Relaxed point defects in Ag2SnTe2S (Cmc21)

Each is one defect in a periodic cell, named by the atoms that it adds and removes. Nearby atoms may have rearranged, and its site needn't be the most stable one. Unless it was free, the lattice is the bulk crystal's, which may come from another functional.

Zn in place of one Ag atom (Ag15S8Sn8Te16Zn, charge +1), relaxed in r2SCAN+rVV10:
48
Lattice="0 -7.5021 7.0838 0 -7.5021 -7.0838 13.3506 0 0" pbc="T T T"
Ag 1.957 -8.768 -3.582
Sn 6.675 -8.674 -3.557
Sn 0.036 -4.968 -3.569
Ag 8.586 -5.038 -3.563
Ag 11.416 -8.774 -3.535
Ag 4.721 -5.056 -3.547
Te 8.94 -9.93 -2.754
Te 4.403 -9.919 -2.738
Te 2.284 -6.186 -2.696
Te 11.092 -6.143 -2.742
S 0.024 -10.096 -2.6
S 6.663 -6.371 -2.579
Sn 6.649 -13.87 -0.054
Zn 2.004 -13.72 -0.026
Ag 11.406 -13.715 -0.002
Sn 0.042 -10.096 -0.048
Ag 4.702 -9.952 -0.01
Ag 8.603 -9.948 -0.026
Sn 6.664 -6.332 -0.024
Ag 1.945 -6.196 0.022
Ag 11.469 -6.234 -0.008
Sn 13.313 -2.554 -0.046
Ag 4.741 -2.459 -0.022
Ag 8.58 -2.477 -0.024
Te 4.355 -12.612 0.803
Te 8.885 -12.58 0.79
Te 11.122 -8.886 0.795
Te 2.265 -8.815 0.839
Te 4.408 -5.072 0.845
Te 8.955 -5.109 0.769
Te 11.058 -1.337 0.826
Te 2.243 -1.22 0.755
S 0.134 -12.474 0.881
S 6.655 -8.642 0.947
S 0.035 -4.839 0.992
S 6.662 -1.139 0.969
Ag 11.426 -8.801 3.521
Sn 6.68 -8.685 3.499
Ag 8.592 -5.043 3.494
Sn 13.295 -4.892 3.536
Ag 1.932 -8.796 3.566
Ag 4.73 -5.055 3.57
Te 4.417 -9.929 4.337
Te 8.946 -9.92 4.334
Te 2.223 -6.161 4.432
Te 11.061 -6.176 4.354
S 0.005 -10.148 4.494
S 6.673 -6.382 4.49

Zn in place of one Ag atom (Ag15S8Sn8Te16Zn, charge -1), loosely relaxed in r2SCAN+rVV10:
48
Lattice="0 -7.5021 7.0838 0 -7.5021 -7.0838 13.3506 0 0" pbc="T T T"
Sn 0.039 -4.911 -3.74
Sn 6.657 -8.692 -3.557
Ag 4.672 -5.133 -3.516
Ag 8.646 -5.079 -3.484
Ag 1.813 -8.714 -3.43
Ag 11.535 -8.748 -3.267
Te 4.374 -9.902 -2.751
Te 8.923 -9.909 -2.733
S 6.666 -6.392 -2.552
Te 2.207 -6.094 -2.593
Te 11.178 -6.064 -2.635
S 0.064 -10.164 -2.265
Sn 13.242 -2.79 -0.444
Zn 2.038 -13.913 -0.003
Sn 6.657 -13.864 -0.013
Ag 8.479 -10.065 -0.02
Ag 4.806 -10.047 -0.034
Sn 6.703 -6.332 0.019
Ag 11.387 -13.973 0.055
Ag 11.535 -6.057 0.147
Ag 4.543 -2.307 0.113
Ag 8.748 -2.28 0.097
Ag 1.959 -6 0.169
Sn 0.064 -10.099 0.451
Te 11.011 -8.792 0.491
Te 2.409 -8.699 0.601
S 0.143 -12.647 0.788
Te 4.349 -12.641 0.839
Te 8.947 -5.013 0.783
Te 8.915 -12.632 0.861
Te 4.488 -5.01 0.892
Te 2.051 -1.313 0.905
S 6.657 -8.643 1.03
S 6.645 -1.146 0.959
Te 11.214 -1.478 1.076
S 0.068 -4.786 1.233
S 13.346 -9.995 3.175
Ag 11.144 -8.682 3.256
Ag 2.206 -8.765 3.381
Ag 8.654 -5.041 3.529
Sn 6.675 -8.704 3.576
Ag 4.686 -5.063 3.646
Sn 13.304 -4.832 3.705
Te 4.447 -9.996 4.442
Te 8.937 -9.935 4.424
Te 11.069 -6.208 4.435
S 6.681 -6.371 4.525
Te 2.222 -6.231 4.481

Zn in place of one Ag atom (Ag15S8Sn8Te16Zn, atomic moments summing to 0.7 μB), loosely relaxed in r2SCAN+rVV10:
48
Lattice="0 -7.5021 7.0838 0 -7.5021 -7.0838 13.3506 0 0" pbc="T T T"
Sn 13.296 -4.809 -3.7
Sn 6.668 -8.688 -3.552
Ag 1.972 -8.663 -3.545
Ag 11.38 -8.728 -3.477
Ag 4.609 -5.161 -3.538
Ag 8.666 -5.137 -3.512
S 0.034 -10.07 -2.656
Te 8.92 -9.95 -2.721
Te 4.389 -9.92 -2.738
S 6.637 -6.376 -2.601
Te 2.16 -6.11 -2.63
Te 11.112 -6.149 -2.6
S 13.348 -2.592 -2.386
Zn 2.07 -13.711 -0.194
Ag 11.359 -13.729 -0.123
Sn 0.064 -10.155 -0.126
Sn 6.657 -13.862 -0.034
Ag 8.609 -9.95 0.01
Ag 4.676 -9.918 -0.007
Sn 6.656 -6.329 -0.043
Ag 8.613 -2.469 -0.039
Ag 4.713 -2.42 -0.042
Ag 11.493 -6.26 0.124
Ag 1.926 -6.183 0.099
Sn 13.308 -2.443 0.074
S 0.16 -12.546 0.524
Te 4.357 -12.592 0.796
Te 8.896 -12.584 0.823
Te 11.165 -8.945 0.824
Te 8.938 -5.107 0.767
Te 4.417 -5.045 0.827
Te 2.28 -1.137 0.8
Te 2.23 -8.829 0.857
Te 11.014 -1.267 0.892
S 6.649 -8.634 0.951
S 0.034 -4.768 1.044
S 6.667 -1.145 0.968
Sn 6.675 -8.712 3.51
Ag 4.785 -5.03 3.548
Ag 8.543 -5.036 3.483
Ag 1.891 -8.877 3.589
Ag 11.469 -8.869 3.56
Sn 13.306 -4.894 3.558
Te 11.038 -6.198 4.238
Te 4.414 -9.98 4.314
Te 8.945 -9.961 4.312
Te 2.271 -6.2 4.294
S 6.67 -6.406 4.509
